Relaxed crystal structures

Pd8AuGe2 (C2/m), relaxed in r2SCAN:
{"group": "C2/m", "cell": {"a": 14.179, "b": 3.985, "c": 6.438, "beta": 112.39}, "sites": [["Pd", "4i", 0.1002, 0, 0.4754], ["Pd", "4i", 0.1772, 0, 0.9368], ["Pd", "4i", 0.3294, 0, 0.7411], ["Pd", "4i", 0.4629, 0, 0.2648], ["Au", "2a", 0, 0, 0], ["Ge", "4i", 0.2991, 0, 0.3226]]}

Nb6GaGe (Pm-3), relaxed in r2SCAN:
{"group": "Pm-3", "cell": {"a": 5.154}, "sites": [["Ga", "1a", 0, 0, 0], ["Ge", "1b", 0.5, 0.5, 0.5], ["Nb", "6f", 0.2532, 0, 0.5]]}

Nb6PtGe (Pm-3), relaxed in r2SCAN:
{"group": "Pm-3", "cell": {"a": 5.161}, "sites": [["Pt", "1a", 0, 0, 0], ["Ge", "1b", 0.5, 0.5, 0.5], ["Nb", "6f", 0.2485, 0, 0.5]]}

Nb6GeSb (Pm-3), relaxed in r2SCAN:
{"group": "Pm-3", "cell": {"a": 5.217}, "sites": [["Sb", "1a", 0, 0, 0], ["Ge", "1b", 0.5, 0.5, 0.5], ["Nb", "6f", 0.2531, 0, 0.5]]}

Ta6GeSb (Pm-3), relaxed in r2SCAN:
{"group": "Pm-3", "cell": {"a": 5.212}, "sites": [["Sb", "1a", 0, 0, 0], ["Ge", "1b", 0.5, 0.5, 0.5], ["Ta", "6f", 0.2511, 0, 0.5]]}

MoTc6Ge (P-6m2), relaxed in r2SCAN:
{"group": "P-6m2", "cell": {"a": 5.503, "c": 4.382}, "sites": [["Ge", "1a", 0, 0, 0], ["Mo", "1d", "1/3", "2/3", 0.5], ["Tc", "3j", 0.5018, 0.4982, 0], ["Tc", "3k", 0.8363, 0.1637, 0.5]]}

MoTc6Ge (P4/mmm), relaxed in r2SCAN:
{"group": "P4/mmm", "cell": {"a": 4.327, "c": 6.178}, "sites": [["Ge", "1a", 0, 0, 0], ["Mo", "1d", 0.5, 0.5, 0.5], ["Tc", "1b", 0, 0, 0.5], ["Tc", "1c", 0.5, 0.5, 0], ["Tc", "4i", 0, 0.5, 0.2437]]}

Mo6RuGe (Pm-3), relaxed in r2SCAN:
{"group": "Pm-3", "cell": {"a": 4.95}, "sites": [["Ru", "1a", 0, 0, 0], ["Ge", "1b", 0.5, 0.5, 0.5], ["Mo", "6f", 0.2542, 0, 0.5]]}

Mo6OsGe (Pm-3), relaxed in r2SCAN:
{"group": "Pm-3", "cell": {"a": 4.958}, "sites": [["Os", "1a", 0, 0, 0], ["Ge", "1b", 0.5, 0.5, 0.5], ["Mo", "6f", 0.2546, 0, 0.5]]}

Mo3Tc4Ge (Im-3m), relaxed in PBEsol:
{"group": "Im-3m", "cell": {"a": 6.139}, "sites": [["Ge", "2a", 0, 0, 0], ["Mo", "6b", 0, 0.5, 0.5], ["Tc", "8c", 0.25, 0.25, 0.25]]}

TiNb5GeSb (Pmm2), relaxed in r2SCAN:
{"group": "Pmm2", "cell": {"a": 5.207, "b": 5.19, "c": 5.208}, "sites": [["Sb", "1a", 0, 0, 0], ["Ge", "1d", 0.5, 0.5, 0.49], ["Ti", "1b", 0, 0.5, 0.2469], ["Nb", "1b", 0, 0.5, 0.738], ["Nb", "2e", 0.2509, 0, 0.4976], ["Nb", "2h", 0.5, 0.2567, -0.0104]]}

Nb5MoGeSb (Pmm2), relaxed in r2SCAN:
{"group": "Pmm2", "cell": {"a": 5.184, "b": 5.169, "c": 5.183}, "sites": [["Sb", "1a", 0, 0, 0], ["Ge", "1d", 0.5, 0.5, 0.5037], ["Mo", "1b", 0, 0.5, 0.2527], ["Nb", "1b", 0, 0.5, 0.7452], ["Nb", "2e", 0.2529, 0, 0.4994], ["Nb", "2h", 0.5, 0.2532, 0.0033]]}

Nb2V3Ge (P63/mmc), relaxed in r2SCAN:
{"group": "P6_3/mmc", "cell": {"a": 4.936, "c": 8.517}, "sites": [["Nb", "4f", "1/3", "2/3", 0.0617], ["Ge", "2a", 0, 0, 0], ["V", "6h", 0.8281, 0.6562, 0.25]]}

V5MoGeSi (Pmm2), relaxed in r2SCAN:
{"group": "Pmm2", "cell": {"a": 4.723, "b": 4.734, "c": 4.765}, "sites": [["Ge", "1a", 0, 0, 0], ["Si", "1d", 0.5, 0.5, 0.5164], ["Mo", "1b", 0, 0.5, 0.2643], ["V", "1b", 0, 0.5, 0.7537], ["V", "2e", 0.257, 0, 0.5049], ["V", "2h", 0.5, 0.2553, 0.011]]}

Ta2V3Ge (R-3m), relaxed in r2SCAN:
{"group": "R-3m", "cell": {"a": 4.958, "c": 12.636}, "sites": [["Ge", "3a", 0, 0, 0], ["Ta", "6c", 0, 0, 0.3747], ["V", "9d", 0.5, 0, 0.5]]}

Ta2V3Ge (Cmcm), relaxed in r2SCAN:
{"group": "Cmcm", "cell": {"a": 5.012, "b": 8.913, "c": 8.02}, "sites": [["Ta", "8f", 0, 0.3324, 0.0628], ["V", "4a", 0, 0, 0], ["Ge", "4c", 0, 0.8191, 0.25], ["V", "8g", 0.2541, 0.0719, 0.25]]}
